Relaxed crystal structures

CNCl (Pmmn), relaxed in optB86b-vdW:
{"group": "Pmmn", "origin": 2, "cell": {"a": 3.779, "b": 5.482, "c": 5.669}, "sites": [["C", "2a", 0.25, 0.25, 0.0651], ["N", "2a", 0.25, 0.25, 0.859], ["Cl", "2a", 0.25, 0.25, 0.3512]]}

CCl4 (P-43m), relaxed in optB86b-vdW:
{"group": "P-43m", "cell": {"a": 5.182}, "sites": [["C", "1a", 0, 0, 0], ["Cl", "4e", 0.1985, 0.1985, 0.1985]]}

NO2Cl (Pmmn), relaxed in optB86b-vdW:
{"group": "Pmmn", "origin": 2, "cell": {"a": 5.308, "b": 5.141, "c": 5.459}, "sites": [["Cl", "2a", 0.25, 0.25, 0.0628], ["N", "2a", 0.25, 0.25, 0.7146], ["O", "4e", 0.25, 0.4633, 0.6258]]}

(CO2)(Cl2O) (Amm2), relaxed in optB86b-vdW:
{"group": "Amm2", "cell": {"a": 5.729, "b": 6.329, "c": 6.873}, "sites": [["O", "2a", 0, 0, 0], ["Cl", "4d", 0, 0.2245, 0.1407], ["C", "2b", 0.5, 0, 0.59], ["O", "2b", 0.5, 0, 0.4196], ["O", "2b", 0.5, 0, 0.7606]]}

NO2Cl (Cmcm), relaxed in optB86b-vdW:
{"group": "Cmcm", "cell": {"a": 8.947, "b": 5.452, "c": 6.667}, "sites": [["Cl", "4c", 0, 0.8499, 0.25], ["N", "4c", 0, 0.2032, 0.25], ["O", "8g", 0.1227, 0.2902, 0.25]]}

NO2Cl (P-421m), relaxed in optB86b-vdW:
{"group": "P-42_1m", "cell": {"a": 5.249, "c": 5.501}, "sites": [["Cl", "2c", 0, 0.5, 0.53], ["N", "2c", 0, 0.5, 0.187], ["O", "4e", 0.1475, 0.6475, 0.0976]]}

NO2Cl (P21), relaxed in optB86b-vdW:
{"group": "P2_1", "cell": {"a": 4.67, "b": 5.389, "c": 5.965, "beta": 105.23}, "sites": [["Cl", "2a", 0.172, 0.187, 0.4016], ["N", "2a", 0.2745, 0.9512, 0.1925], ["O", "2a", 0.4714, 1.0186, 0.1136], ["O", "2a", 0.1262, 0.767, 0.168]]}

NO2Cl (P21), relaxed in r2SCAN+rVV10:
{"group": "P2_1", "cell": {"a": 4.44, "b": 5.436, "c": 5.861, "beta": 104.32}, "sites": [["Cl", "2a", 0.1783, 0.18, 0.393], ["N", "2a", 0.2697, 0.9381, 0.1841], ["O", "2a", 0.4701, -0.0038, 0.0945], ["O", "2a", 0.1117, 0.7602, 0.1708]]}

NO2Cl (P21), relaxed in optB86b-vdW:
{"group": "P2_1", "cell": {"a": 6.255, "b": 4.278, "c": 5.425, "beta": 99.09}, "sites": [["Cl", "2a", 0.2602, 0.103, 0.54], ["N", "2a", 0.2519, 0.0113, 0.1976], ["O", "2a", 0.3572, 0.1862, 0.0918], ["O", "2a", 0.1427, 0.7889, 0.1259]]}

NO2Cl (P21), relaxed in optB86b-vdW:
{"group": "P2_1", "cell": {"a": 4.343, "b": 6.337, "c": 5.405, "beta": 108.58}, "sites": [["Cl", "2a", 0.789, 0.962, 0.5485], ["N", "2a", 0.7759, 0.0166, 0.2003], ["O", "2a", 0.5645, 0.1357, 0.0848], ["O", "2a", 0.9814, 0.9259, 0.137]]}

NCl3 (P63), relaxed in optB86b-vdW:
{"group": "P6_3", "cell": {"a": 5.738, "c": 6.475}, "sites": [["N", "2b", "1/3", "2/3", 0.354], ["Cl", "6c", 0.0579, 0.3618, 0.2535]]}
